Relaxed point defects in Ge2CdLi4TeSe6 (Cc)

Each is one defect in a periodic cell, named by the atoms that it adds and removes. Nearby atoms may have rearranged, and its site needn't be the most stable one. Unless it was free, the lattice is the bulk crystal's, which may come from another functional.

Te in place of one Cd atom (Cd3Ge8Li16Se24Te5, charge +1, atomic moments summing to 0.6 μB), relaxed in r2SCAN:
56
Lattice="-9.1466 3.5897 -0.0128 0.6068 0 -10.7825 -9.1466 -10.7691 -0.0128" pbc="T T T"
Se -5.211 1.007 -10.404
Se -5.147 -6.136 -10.332
Ge -4.537 -1.188 -10.086
Se -10.191 -1.144 -10.053
Ge -13.747 -4.79 -10.04
Se -10.437 -8.466 -9.885
Li -9.969 -5.996 -9.277
Li -9.851 1.362 -9.337
Te -6.561 -2.534 -9.06
Te -15.797 -6.078 -9.01
Se -2.914 -1.514 -8.385
Se -12.119 -5.031 -8.337
Li -6.065 1.998 -8.259
Li -6.065 -5.243 -8.192
Cd -2.162 0.954 -7.726
Te -11.147 -2.086 -7.604
Se -8.28 1.211 -7.357
Se -8.293 -6.014 -7.329
Li -7.335 -0.997 -6.775
Se -13.329 -8.405 -6.642
Li -7.49 -8.296 -6.63
Se -4.356 -4.77 -6.385
Li -12.817 -5.949 -6.036
Li -3.578 -2.272 -6.049
Se -9.418 -9.759 -5.858
Se -9.295 -2.545 -5.825
Ge -8.919 -4.947 -5.389
Ge -8.881 2.35 -5.423
Se -5.506 -1.041 -5.074
Se -14.725 -4.683 -4.983
Ge -4.892 1.18 -4.713
Ge -5.002 -6.085 -4.524
Se -10.801 -5.963 -4.451
Se -10.745 1.241 -4.478
Li -10.238 -8.43 -3.824
Li -10.312 -1.159 -3.793
Te -6.932 2.431 -3.654
Te -7.016 -4.699 -3.567
Se -12.454 -9.297 -2.979
Se -12.445 -2.181 -2.925
Li -6.234 -1.992 -2.904
Li -15.538 -5.648 -2.817
Cd -11.643 -4.623 -2.269
Cd -2.45 -0.95 -2.345
Se -8.452 -1.264 -2.07
Se -8.533 -8.316 -1.935
Li -7.706 1.021 -1.298
Li -7.676 -6.117 -1.159
Se -13.657 -5.987 -1.171
Se -4.433 -2.382 -1.21
Li -13.083 -8.459 -0.666
Li -13.034 -1.239 -0.646
Se -9.613 2.579 -0.579
Se -9.656 -4.664 -0.496
Ge -9.01 -2.435 -0.153
Ge -9.154 -9.523 -0.054

Te in place of one Ge atom (Cd4Ge7Li16Se24Te5, charge +2), loosely relaxed in r2SCAN:
56
Lattice="-9.1466 3.5897 -0.0128 0.6068 0 -10.7825 -9.1466 -10.7691 -0.0128" pbc="T T T"
Se -5.16 1.002 -10.489
Se -5.13 -6.145 -10.356
Ge -4.583 -1.213 -10.099
Se -10.423 -8.385 -9.852
Ge -13.686 -4.763 -9.949
Se -10.399 -1.192 -9.93
Li -9.985 1.301 -9.377
Te -15.762 -6.083 -9.025
Li -9.875 -5.975 -9.039
Te -6.636 -2.436 -9.046
Se -3.012 -1.588 -8.357
Li -6.124 1.941 -8.359
Li -5.987 -5.065 -8.266
Se -12.129 -4.982 -8.169
Cd -2.201 0.862 -7.904
Cd -11.224 -2.539 -7.815
Se -8.342 1.188 -7.44
Se -8.022 -6.09 -7.172
Se -13.325 -8.506 -6.808
Li -7.426 -1.014 -6.706
Li -7.518 -8.509 -6.62
Se -4.044 -4.549 -6.623
Se -9.564 -9.724 -5.963
Li -12.775 -6.2 -6.014
Se -9.313 -2.581 -5.953
Li -3.561 -2.089 -5.894
Ge -8.954 2.424 -5.592
Ge -8.874 -4.829 -5.422
Se -5.608 -0.925 -4.971
Te -4.899 -6.087 -4.813
Se -15.038 -5.767 -4.801
Ge -4.8 1.234 -4.798
Se -10.731 -5.921 -4.466
Se -10.619 1.26 -4.401
Li -10.178 -1.238 -3.979
Li -10.192 -8.386 -3.882
Te -15.963 -7.938 -3.937
Te -6.956 -4.621 -3.547
Se -12.409 -9.218 -3.048
Se -12.341 -2.167 -2.97
Li -6.27 -1.836 -2.76
Li -15.466 -5.207 -2.423
Cd -2.471 -0.883 -2.351
Cd -11.556 -4.676 -2.254
Se -8.566 -1.285 -1.996
Se -8.622 -8.233 -1.899
Se -4.424 -2.378 -1.221
Li -7.739 -6.076 -1.063
Se -13.578 -5.961 -1.073
Li -7.893 0.935 -0.999
Li -13.011 -8.446 -0.683
Li -13.054 -1.226 -0.657
Se -9.68 2.647 -0.552
Se -9.693 -4.647 -0.387
Ge -9.164 -9.474 -0.014
Ge -9.177 -2.383 -0.037

Te in place of one Ge atom (Cd4Ge7Li16Se24Te5, charge +1, atomic moments summing to 0.6 μB), loosely relaxed in r2SCAN:
56
Lattice="-9.1466 3.5897 -0.0128 0.6068 0 -10.7825 -9.1466 -10.7691 -0.0128" pbc="T T T"
Ge -8.56 -9.527 -10.79
Se -5.163 -6.16 -10.413
Se -5.195 1.041 -10.416
Ge -13.722 -4.787 -10.056
Ge -4.586 -1.171 -10.07
Se -10.387 -1.192 -9.954
Se -10.401 -8.396 -9.835
Li -9.906 1.272 -9.295
Li -9.827 -5.98 -9.134
Te -15.76 -6.063 -9.015
Te -6.629 -2.455 -9.029
Se -12.067 -5.048 -8.373
Se -2.954 -1.486 -8.374
Li -6.033 -5.116 -8.302
Li -6.09 1.969 -8.249
Cd -11.207 -2.615 -7.879
Cd -2.186 0.966 -7.745
Se -8.29 1.174 -7.336
Se -8.102 -6 -7.146
Se -4.025 -4.692 -6.779
Se -13.339 -8.413 -6.641
Li -7.482 -8.365 -6.633
Li -7.432 -1.064 -6.642
Li -12.69 -6.023 -6.117
Li -3.531 -2.237 -6.015
Se -9.426 -9.767 -5.881
Se -9.405 -2.554 -5.919
Ge -8.872 2.348 -5.426
Ge -8.935 -4.783 -5.343
Se -14.682 -4.92 -4.978
Se -5.493 -1.016 -5.04
Te -5.017 -6.013 -4.746
Ge -4.883 1.199 -4.691
Se -10.779 -5.952 -4.456
Se -10.711 1.253 -4.416
Li -10.231 -8.427 -3.865
Li -10.213 -1.203 -3.922
Te -6.916 2.501 -3.65
Te -7.196 -4.539 -3.358
Se -12.419 -9.272 -2.986
Se -12.362 -2.18 -2.949
Li -6.272 -1.872 -2.838
Li -15.561 -5.609 -2.717
Cd -11.628 -4.678 -2.28
Cd -2.458 -0.934 -2.306
Se -8.537 -1.24 -1.999
Se -8.584 -8.339 -1.916
Li -7.731 1.061 -1.274
Se -13.661 -5.998 -1.184
Se -4.469 -2.359 -1.196
Li -7.78 -6.159 -1.107
Li -13.068 -1.218 -0.659
Li -13.029 -8.45 -0.645
Se -9.654 2.587 -0.505
Se -9.704 -4.622 -0.442
Ge -9.143 -2.355 -0.057

Li in place of one Se atom (Cd4Ge8Li17Se23Te4, charge +1), relaxed in r2SCAN:
56
Lattice="-9.1466 3.5897 -0.0128 0.6068 0 -10.7825 -9.1466 -10.7691 -0.0128" pbc="T T T"
Ge -8.53 -9.503 -10.714
Se -5.149 -6.16 -10.346
Se -5.133 1.012 -10.342
Li -10.664 -5.909 -10.186
Ge -4.591 -1.234 -10.073
Ge -13.673 -4.769 -9.991
Se -10.442 -1.275 -9.862
Se -10.36 -8.398 -9.622
Li -9.898 1.178 -9.273
Te -15.697 -6.093 -8.975
Te -6.677 -2.438 -9.017
Se -2.975 -1.626 -8.362
Li -5.983 -5.085 -8.263
Se -12.044 -5.026 -8.247
Li -5.985 1.936 -8.179
Cd -2.253 0.744 -7.676
Cd -11.183 -2.541 -7.624
Se -8.231 1.259 -7.326
Li -10.778 -7.172 -7.007
Se -13.248 -8.356 -6.574
Li -7.369 -8.406 -6.58
Se -4.169 -4.835 -6.567
Li -7.458 -1.024 -6.606
Li -3.588 -2.386 -5.982
Se -9.433 -9.701 -5.854
Li -12.882 -5.778 -5.893
Se -9.245 -2.658 -5.888
Ge -8.562 -5.003 -5.77
Ge -8.846 2.384 -5.399
Se -5.461 -0.973 -5.026
Se -14.74 -4.531 -4.888
Se -10.587 -6.009 -4.676
Ge -4.889 -5.904 -4.581
Ge -4.837 1.219 -4.618
Se -10.672 1.249 -4.437
Li -10.125 -1.279 -3.919
Li -10.189 -8.382 -3.769
Te -6.919 -4.623 -3.628
Te -6.884 2.543 -3.62
Se -12.321 -2.132 -2.97
Se -12.373 -9.293 -2.909
Li -6.381 -1.924 -2.868
Li -15.426 -5.547 -2.693
Cd -11.461 -4.577 -2.576
Cd -2.459 -0.997 -2.299
Se -8.548 -1.051 -1.915
Se -8.529 -8.319 -1.827
Li -7.596 -6.058 -1.281
Se -4.504 -2.389 -1.219
Li -7.684 1.178 -1.18
Se -13.44 -5.957 -1.093
Se -9.57 -4.575 -0.657
Li -13.023 -1.268 -0.692
Li -12.971 -8.49 -0.558
Se -9.68 2.625 -0.441
Ge -9.182 -2.309 -0.077

Li in place of one Se atom (Cd4Ge8Li17Se23Te4, charge +3), loosely relaxed in r2SCAN:
56
Lattice="-9.1466 3.5897 -0.0128 0.6068 0 -10.7825 -9.1466 -10.7691 -0.0128" pbc="T T T"
Ge -8.586 -2.442 -10.769
Se -4.919 -6.256 -10.623
Se -5.318 0.953 -10.391
Ge -13.659 -4.881 -10.081
Ge -4.582 -1.213 -10.063
Se -10.508 -8.442 -9.798
Se -10.229 -1.236 -9.601
Li -9.893 1.353 -9.228
Li -9.842 -6.111 -9.117
Te -6.565 -2.623 -9.114
Te -15.815 -5.975 -9.041
Li -5.844 -5.209 -8.557
Se -12.058 -5.156 -8.343
Se -3.009 -1.549 -8.326
Li -6.199 2 -8.245
Cd -11.399 -2.716 -7.705
Cd -2.369 0.935 -7.74
Se -8.349 1.121 -7.196
Li -7.467 -1.253 -6.952
Se -7.941 -5.863 -6.924
Li -7.565 -8.474 -6.584
Se -13.472 -8.393 -6.608
Se -4.215 -4.832 -6.565
Li -12.904 -5.932 -6.104
Li -3.779 -2.279 -5.988
Se -9.583 -9.743 -5.904
Se -9.513 -2.456 -5.752
Ge -5.893 -6.043 -5.467
Ge -9.012 2.424 -5.396
Ge -8.977 -4.65 -5.103
Se -14.767 -4.673 -5.001
Se -5.754 -0.999 -4.988
Ge -5.028 1.224 -4.673
Li -8.204 -0.196 -4.613
Se -10.842 -5.924 -4.491
Se -10.829 1.205 -4.416
Li -10.349 -8.45 -3.889
Li -10.689 -1.335 -3.766
Te -7.083 2.484 -3.574
Te -6.944 -4.671 -3.492
Se -12.537 -9.305 -2.988
Li -15.683 -5.463 -2.785
Li -6.383 -1.92 -2.723
Cd -2.5 -0.928 -2.298
Cd -11.362 -5.54 -1.96
Se -8.778 -1.323 -1.996
Se -8.759 -8.221 -1.909
Se -13.758 -6.172 -1.205
Li -7.623 -6.152 -1.164
Se -4.471 -2.393 -1.209
Li -7.871 0.961 -1.219
Li -13.14 -8.595 -0.609
Se -9.702 2.608 -0.508
Se -9.56 -4.761 -0.295
Li -12.887 -0.961 -0.148
Ge -9.249 -9.494 -0.018

Li in place of one Se atom (Cd4Ge8Li17Se23Te4, charge -1), loosely relaxed in r2SCAN:
56
Lattice="-9.1466 3.5897 -0.0128 0.6068 0 -10.7825 -9.1466 -10.7691 -0.0128" pbc="T T T"
Ge -8.644 -2.346 -10.751
Ge -8.526 -9.579 -10.748
Se -5.594 -5.984 -10.573
Se -5.188 1.142 -10.359
Li -11.144 -5.736 -10.223
Ge -4.615 -1.084 -10.011
Se -10.296 -8.29 -9.773
Ge -13.648 -4.408 -9.773
Se -10.566 -1.326 -9.834
Li -10.02 1.152 -9.184
Te -15.768 -6.006 -8.997
Te -6.715 -2.266 -8.911
Li -8.931 -6.09 -8.819
Li -5.528 -4.746 -8.509
Se -2.985 -1.352 -8.296
Li -6.092 2.094 -8.183
Se -11.117 -5.359 -7.832
Cd -11.344 -9.659 -7.699
Cd -11.109 -2.77 -7.594
Se -8.276 1.205 -7.273
Se -4 -4.893 -6.569
Li -7.271 -8.626 -6.473
Se -13.353 -8.35 -6.505
Li -7.48 -1.026 -6.465
Li -3.572 -2.393 -6.005
Ge -8.804 -5.134 -5.873
Se -9.437 -9.726 -5.801
Li -12.403 -5.995 -5.816
Se -9.197 -2.693 -5.797
Ge -8.897 2.367 -5.365
Se -14.446 -4.66 -5.006
Se -5.478 -1.062 -4.954
Ge -13.963 -2.4 -4.618
Ge -4.902 1.161 -4.608
Se -10.704 1.204 -4.386
Se -10.447 -6.037 -4.253
Li -10.138 -1.347 -3.871
Li -10.288 -8.471 -3.76
Te -6.852 -4.736 -3.74
Te -6.938 2.486 -3.583
Se -12.448 -9.349 -2.882
Se -12.324 -2.107 -2.913
Li -15.379 -5.536 -2.804
Li -6.382 -2.134 -2.819
Cd -11.612 -4.594 -2.408
Cd -2.484 -1.02 -2.256
Se -8.546 -8.529 -1.947
Se -8.537 -1.2 -1.856
Li -7.907 -6.101 -1.587
Li -7.768 1.105 -1.182
Se -13.593 -5.83 -1.086
Se -4.535 -2.337 -1.102
Li -4.133 -4.882 -0.679
Li -13.042 -8.298 -0.626
Se -9.665 -4.635 -0.409
Se -9.742 2.529 -0.389

Li in place of one Se atom (Cd4Ge8Li17Se23Te4, charge -3), relaxed in r2SCAN:
56
Lattice="-9.1466 3.5897 -0.0128 0.6068 0 -10.7825 -9.1466 -10.7691 -0.0128" pbc="T T T"
Ge -8.552 -9.553 -10.563
Li -10.76 -5.843 -10.453
Se -5.072 -6.192 -10.262
Se -5.135 1.106 -10.275
Ge -13.834 -5.01 -10.22
Se -10.546 -8.439 -9.885
Ge -4.573 -1.135 -9.923
Se -10.389 -1.386 -9.839
Li -9.928 1.121 -9.195
Te -6.599 -2.463 -8.905
Te -16.099 -6.024 -8.571
Se -11.999 -5.143 -8.339
Li -5.974 -5.206 -8.197
Se -2.909 -1.422 -8.24
Li -6.402 2.006 -8.205
Li -10.181 -6.903 -7.745
Cd -11.14 -2.752 -7.61
Cd -2.277 1.046 -7.527
Se -8.243 -5.502 -7.17
Se -8.444 1.067 -7.233
Se -13.649 -8.519 -6.551
Se -4.086 -4.888 -6.58
Li -7.626 -7.858 -6.498
Li -7.433 -1.023 -6.533
Li -13.18 -6.057 -6.346
Se -9.919 -8.466 -5.86
Li -3.571 -2.425 -5.921
Se -9.337 -2.392 -5.694
Ge -8.999 2.641 -5.433
Ge -9.041 -4.702 -5.064
Se -14.711 -4.598 -5.024
Se -5.503 -1.125 -4.928
Ge -13.95 -2.415 -4.638
Ge -4.946 1.107 -4.511
Se -10.779 1.177 -4.373
Li -10.218 -1.121 -3.733
Li -10.154 -8.619 -3.493
Te -6.783 -4.726 -3.5
Te -6.89 2.383 -3.436
Cd -11.021 -4.825 -3.063
Se -12.275 -2.352 -2.971
Se -3.206 1.244 -2.885
Li -15.165 -5.77 -2.776
Li -6.291 -2.038 -2.741
Cd -2.432 -1.18 -2.232
Se -8.442 -1.088 -1.843
Se -8.334 -8.482 -1.728
Se -12.919 -5.942 -1.646
Li -7.492 -6.155 -1.128
Li -7.672 1.161 -1.098
Se -4.481 -2.415 -1.009
Li -13.103 -8.358 -0.854
Se -9.453 -4.588 -0.711
Li -13.008 -1.444 -0.68
Se -9.671 2.554 -0.363
Ge -9.074 -2.372 -0.017

Li in place of one Se atom (Cd4Ge8Li17Se23Te4, charge +2, atomic moments summing to 0.6 μB), loosely relaxed in r2SCAN:
56
Lattice="-9.1466 3.5897 -0.0128 0.6068 0 -10.7825 -9.1466 -10.7691 -0.0128" pbc="T T T"
Ge -8.536 -9.525 -10.729
Se -5.098 -6.185 -10.41
Se -5.127 0.987 -10.357
Li -10.655 -5.94 -10.191
Ge -4.585 -1.253 -10.087
Ge -13.666 -4.793 -10.01
Se -10.422 -1.257 -9.861
Se -10.341 -8.407 -9.61
Li -9.882 1.193 -9.274
Te -15.669 -6.161 -9.032
Te -6.673 -2.449 -9.025
Li -5.889 -5.055 -8.377
Se -2.974 -1.653 -8.379
Se -12.034 -5.034 -8.26
Li -5.966 1.891 -8.186
Cd -11.281 -2.529 -7.698
Cd -2.267 0.719 -7.7
Se -8.228 1.258 -7.332
Li -10.812 -7.211 -7.049
Li -7.3 -8.675 -6.592
Se -13.24 -8.343 -6.585
Se -4.2 -4.804 -6.568
Li -7.38 -0.984 -6.628
Li -3.571 -2.35 -5.994
Se -9.453 -9.72 -5.868
Li -12.938 -5.771 -5.946
Se -9.286 -2.568 -5.935
Ge -8.716 -4.769 -5.378
Ge -8.848 2.374 -5.403
Se -5.434 -0.956 -5.03
Se -14.769 -4.525 -4.867
Se -10.631 -6.005 -4.646
Ge -4.875 -5.923 -4.606
Ge -4.831 1.243 -4.622
Se -10.688 1.265 -4.443
Li -10.136 -1.177 -3.877
Li -10.156 -8.437 -3.768
Te -6.89 2.544 -3.621
Te -6.85 -4.572 -3.533
Se -12.308 -2.13 -3.007
Se -12.367 -9.264 -2.919
Li -6.339 -1.798 -2.845
Li -15.443 -5.578 -2.675
Cd -11.549 -4.566 -2.461
Cd -2.471 -0.974 -2.312
Se -8.548 -1.058 -1.915
Se -8.531 -8.325 -1.829
Li -7.629 -6.091 -1.233
Se -4.497 -2.404 -1.236
Li -7.695 1.177 -1.176
Se -13.445 -6.009 -1.1
Se -9.581 -4.575 -0.65
Li -12.973 -1.255 -0.708
Li -12.95 -8.534 -0.546
Se -9.702 2.615 -0.457
Ge -9.173 -2.312 -0.072

Li in place of one Te atom (Cd4Ge8Li17Se24Te3, charge +1), relaxed in r2SCAN:
56
Lattice="-9.1466 3.5897 -0.0128 0.6068 0 -10.7825 -9.1466 -10.7691 -0.0128" pbc="T T T"
Se -5.491 -6.102 -10.498
Ge -14.322 -4.812 -10.29
Se -5.071 1.142 -10.239
Ge -4.533 -1.14 -10.113
Se -10.044 -8.288 -9.883
Se -10.501 -1.151 -9.851
Li -10.224 -5.78 -9.318
Li -9.809 1.31 -9.229
Te -6.634 -2.401 -9.079
Se -12.619 -5.102 -8.557
Li -6.26 -5.167 -8.276
Se -2.943 -1.359 -8.324
Li -15.217 -8.185 -8.232
Cd -11.031 -9.694 -7.891
Cd -11.634 -2.684 -7.91
Li -5.055 0.099 -7.517
Se -8.514 -5.913 -7.372
Se -8.022 1.261 -7.339
Se -4.317 -4.7 -6.684
Se -13.211 -8.434 -6.608
Li -7.643 -1.138 -6.562
Li -7.587 -7.993 -6.418
Li -12.741 -5.872 -6.115
Se -9.678 -2.523 -5.998
Li -3.473 -2.379 -5.972
Se -9.278 -9.757 -5.909
Ge -9.048 -4.723 -5.449
Ge -8.741 2.357 -5.402
Se -14.645 -4.509 -5.147
Se -5.449 -0.986 -5.106
Ge -4.978 -5.873 -4.741
Ge -4.797 1.216 -4.607
Se -10.833 -5.868 -4.401
Se -10.601 1.284 -4.416
Li -10.281 -8.361 -3.966
Li -10.262 -1.225 -3.848
Te -7.026 -4.551 -3.737
Te -6.833 2.515 -3.6
Li -15.527 -5.48 -3.052
Se -12.537 -1.992 -3.006
Se -12.333 -9.308 -2.91
Li -6.338 -1.903 -2.87
Cd -11.828 -4.458 -2.327
Cd -2.131 -0.893 -2.192
Se -8.523 -8.246 -2.132
Se -8.549 -1.064 -1.931
Li -7.929 -5.927 -1.429
Se -13.841 -5.972 -1.288
Se -4.368 -2.234 -1.245
Li -7.596 1.14 -1.16
Li -13.193 -1.22 -0.652
Li -12.871 -8.313 -0.583
Se -9.843 -4.486 -0.518
Se -9.332 2.779 -0.346
Ge -9.262 -2.251 -0.062
Ge -8.629 -9.273 -0.046

Li in place of one Te atom (Cd4Ge8Li17Se24Te3, charge +3), loosely relaxed in r2SCAN:
56
Lattice="-9.1466 3.5897 -0.0128 0.6068 0 -10.7825 -9.1466 -10.7691 -0.0128" pbc="T T T"
Se -5.307 -6.147 -10.369
Ge -13.239 -4.449 -10.266
Se -5.23 1.161 -10.296
Ge -4.665 -1.113 -10.158
Se -10.402 -8.248 -9.83
Se -10.487 -1.168 -9.841
Li -9.808 -5.739 -9.338
Li -9.963 1.261 -9.171
Te -6.659 -2.405 -9.039
Se -12.028 -4.967 -8.403
Se -3.072 -1.377 -8.378
Li -6.231 2.504 -8.275
Li -6.042 -5.106 -8.153
Cd -2.118 1.004 -7.765
Cd -11.284 -2.467 -7.659
Li -5.16 0.063 -7.495
Se -8.258 -5.938 -7.373
Se -8.13 1.212 -7.365
Se -13.363 -8.393 -6.668
Se -4.18 -4.74 -6.569
Li -7.616 -1.113 -6.54
Li -7.485 -8.055 -6.37
Li -12.753 -5.908 -6.066
Se -9.313 -9.735 -6.028
Li -3.565 -2.347 -6.01
Se -9.456 -2.553 -5.772
Ge -8.831 2.381 -5.469
Ge -8.88 -4.809 -5.441
Se -5.487 -0.944 -5.088
Se -14.59 -4.579 -5.026
Ge -4.877 -5.937 -4.661
Ge -4.923 1.281 -4.643
Se -10.733 -5.954 -4.523
Se -10.674 1.254 -4.529
Li -10.288 -8.422 -4.059
Li -10.268 -1.187 -3.771
Te -6.947 -4.675 -3.651
Te -6.941 2.58 -3.633
Se -12.416 -9.241 -2.982
Li -15.499 -5.488 -2.893
Se -12.469 -2.046 -2.908
Li -6.51 -1.931 -2.938
Cd -11.512 -4.458 -2.501
Cd -2.567 -0.999 -2.487
Se -8.628 -8.264 -2.058
Se -8.591 -0.98 -1.896
Li -7.79 -5.985 -1.324
Se -4.592 -2.274 -1.289
Se -13.612 -5.881 -1.237
Li -7.689 1.228 -1.242
Li -13.091 -8.367 -0.648
Li -3.973 -4.692 -0.621
Se -9.673 -4.475 -0.579
Ge -9.693 -9.444 -0.466
Se -9.764 2.649 -0.509
Ge -9.217 -2.218 -0.046

Li in place of one Te atom (Cd4Ge8Li17Se24Te3, charge -1), relaxed in r2SCAN:
56
Lattice="-9.1466 3.5897 -0.0128 0.6068 0 -10.7825 -9.1466 -10.7691 -0.0128" pbc="T T T"
Ge -8.307 -9.573 -10.599
Se -5.23 1.143 -10.392
Se -5.266 -6.37 -10.274
Ge -4.599 -1.106 -10.17
Se -10.382 -8.351 -9.986
Se -10.428 -1.189 -9.865
Ge -14.013 -5.145 -9.793
Li -9.964 1.307 -9.362
Li -9.913 -5.965 -9.248
Te -6.626 -2.377 -9.048
Li -15.702 -7.338 -8.907
Se -3.005 -1.273 -8.406
Se -11.999 -5.052 -8.323
Li -5.997 -5.166 -8.247
Cd -11.267 -9.528 -7.881
Cd -11.355 -2.639 -7.778
Li -5.515 0.641 -7.777
Se -8.054 1.555 -7.547
Se -8.202 -5.914 -7.298
Li -7.743 -0.915 -6.78
Se -13.373 -8.252 -6.677
Se -4.149 -4.731 -6.563
Li -7.516 -8.041 -6.256
Li -12.608 -5.81 -6.063
Li -3.63 -2.244 -6.123
Se -9.426 -9.628 -5.919
Se -9.44 -2.512 -5.859
Ge -8.809 2.493 -5.521
Ge -8.873 -4.765 -5.393
Se -5.616 -0.862 -5.285
Se -14.556 -4.569 -4.994
Se -10.655 1.256 -4.677
Ge -4.917 1.315 -4.729
Ge -4.856 -5.922 -4.644
Se -10.698 -5.876 -4.39
Li -10.237 -8.361 -3.772
Li -10.236 -1.188 -3.835
Te -6.934 2.611 -3.659
Te -6.926 -4.679 -3.591
Se -12.44 -9.396 -3.035
Li -6.348 -1.954 -3.022
Se -12.41 -2.064 -2.91
Li -15.458 -5.382 -2.75
Cd -2.384 -1.069 -2.411
Cd -11.721 -4.58 -2.22
Se -8.509 -1.165 -1.974
Se -8.577 -8.421 -1.924
Se -4.533 -2.369 -1.255
Li -7.806 1.134 -1.272
Li -7.733 -6.209 -1.153
Se -13.658 -5.993 -1.16
Li -12.995 -8.373 -0.731
Li -13.204 -1.39 -0.553
Se -9.724 2.544 -0.576
Se -9.655 -4.569 -0.495
Ge -9.192 -2.314 -0.064

Li in place of one Te atom (Cd4Ge8Li17Se24Te3, charge +2, atomic moments summing to 0.6 μB), loosely relaxed in r2SCAN:
56
Lattice="-9.1466 3.5897 -0.0128 0.6068 0 -10.7825 -9.1466 -10.7691 -0.0128" pbc="T T T"
Se -5.275 -6.172 -10.373
Se -5.186 1.163 -10.289
Ge -4.646 -1.119 -10.156
Ge -13.755 -4.794 -10.041
Se -10.374 -8.232 -9.839
Se -10.475 -1.143 -9.829
Li -9.843 -5.675 -9.341
Li -9.942 1.269 -9.166
Te -6.655 -2.385 -9.035
Se -12.048 -5.032 -8.391
Se -3.049 -1.352 -8.372
Li -15.292 -8.147 -8.289
Li -6.057 -5.133 -8.24
Cd -11.237 -9.734 -7.781
Cd -11.363 -2.575 -7.733
Li -5.159 0.118 -7.529
Se -8.275 -5.921 -7.366
Se -8.065 1.291 -7.394
Se -13.317 -8.371 -6.634
Se -4.202 -4.743 -6.605
Li -7.636 -1.078 -6.584
Li -7.456 -8.04 -6.418
Li -12.682 -5.833 -6.097
Se -9.301 -9.713 -6.002
Li -3.568 -2.362 -6.03
Se -9.479 -2.542 -5.837
Ge -8.794 2.4 -5.47
Ge -8.904 -4.789 -5.436
Se -5.498 -0.942 -5.114
Se -14.586 -4.567 -5.036
Ge -4.885 -5.921 -4.682
Se -10.643 1.236 -4.571
Ge -4.901 1.272 -4.642
Se -10.743 -5.905 -4.463
Li -10.294 -8.375 -4.048
Li -10.229 -1.216 -3.796
Te -6.965 -4.685 -3.645
Te -6.91 2.595 -3.632
Se -12.389 -9.313 -2.981
Li -15.436 -5.475 -2.869
Se -12.455 -2.017 -2.949
Li -6.498 -1.951 -2.942
Cd -2.552 -1.072 -2.487
Cd -11.657 -4.477 -2.391
Se -8.6 -8.258 -2.057
Se -8.568 -0.948 -1.896
Se -4.579 -2.322 -1.267
Li -7.765 -5.974 -1.223
Se -13.622 -5.917 -1.227
Li -7.658 1.256 -1.226
Li -13.076 -8.32 -0.694
Se -9.677 -4.432 -0.594
Li -13.125 -1.235 -0.619
Ge -9.659 -9.437 -0.463
Se -9.752 2.648 -0.514
Ge -9.219 -2.191 -0.049

Li in place of one Ge atom (Cd4Ge7Li17Se24Te4, charge -3), relaxed in r2SCAN:
56
Lattice="-9.1466 3.5897 -0.0128 0.6068 0 -10.7825 -9.1466 -10.7691 -0.0128" pbc="T T T"
Se -5.255 -6.149 -10.415
Se -5.202 1.061 -10.357
Ge -13.734 -4.746 -10.063
Ge -4.58 -1.175 -10.034
Se -10.406 -8.37 -9.894
Se -10.326 -1.22 -9.802
Li -9.901 -5.857 -9.273
Li -9.876 1.22 -9.263
Te -15.814 -5.981 -8.959
Te -6.587 -2.544 -9.027
Se -12.076 -5.001 -8.393
Se -2.875 -1.38 -8.394
Li -6.065 2.087 -8.208
Li -6.032 -5.357 -8.128
Cd -11.27 -9.729 -7.748
Cd -11.415 -2.481 -7.641
Se -8.368 -5.956 -7.286
Se -8.222 1.178 -7.292
Se -4.174 -4.654 -6.766
Se -13.308 -8.445 -6.589
Li -7.465 -1.165 -6.607
Li -7.438 -8.169 -6.485
Li -12.744 -5.94 -6.06
Li -3.542 -2.408 -6.142
Se -9.399 -9.752 -5.85
Se -9.436 -2.538 -5.816
Ge -8.879 2.346 -5.385
Ge -8.849 -4.786 -5.284
Se -14.66 -4.905 -5.149
Se -5.447 -1.106 -5.025
Li -13.877 -2.594 -4.885
Ge -4.898 1.122 -4.672
Se -10.724 1.201 -4.457
Se -10.783 -5.888 -4.397
Li -10.258 -8.324 -3.835
Te -6.855 -4.814 -3.709
Li -10.299 -1.311 -3.72
Te -6.947 2.379 -3.583
Se -12.418 -9.366 -2.956
Li -15.452 -5.574 -3.004
Li -6.411 -2.239 -2.904
Se -12.489 -1.964 -2.868
Cd -11.739 -4.335 -2.4
Cd -2.497 -1.064 -2.318
Se -8.51 -8.366 -1.956
Se -8.457 -1.168 -1.927
Li -7.74 -5.991 -1.388
Se -13.672 -5.948 -1.198
Se -4.505 -2.392 -1.154
Li -7.727 1.061 -1.195
Li -13.063 -8.387 -0.674
Li -12.954 -1.313 -0.579
Se -9.719 -4.587 -0.535
Se -9.664 2.587 -0.504
Ge -9.135 -9.502 -0.035
Ge -9.142 -2.356 -0.043
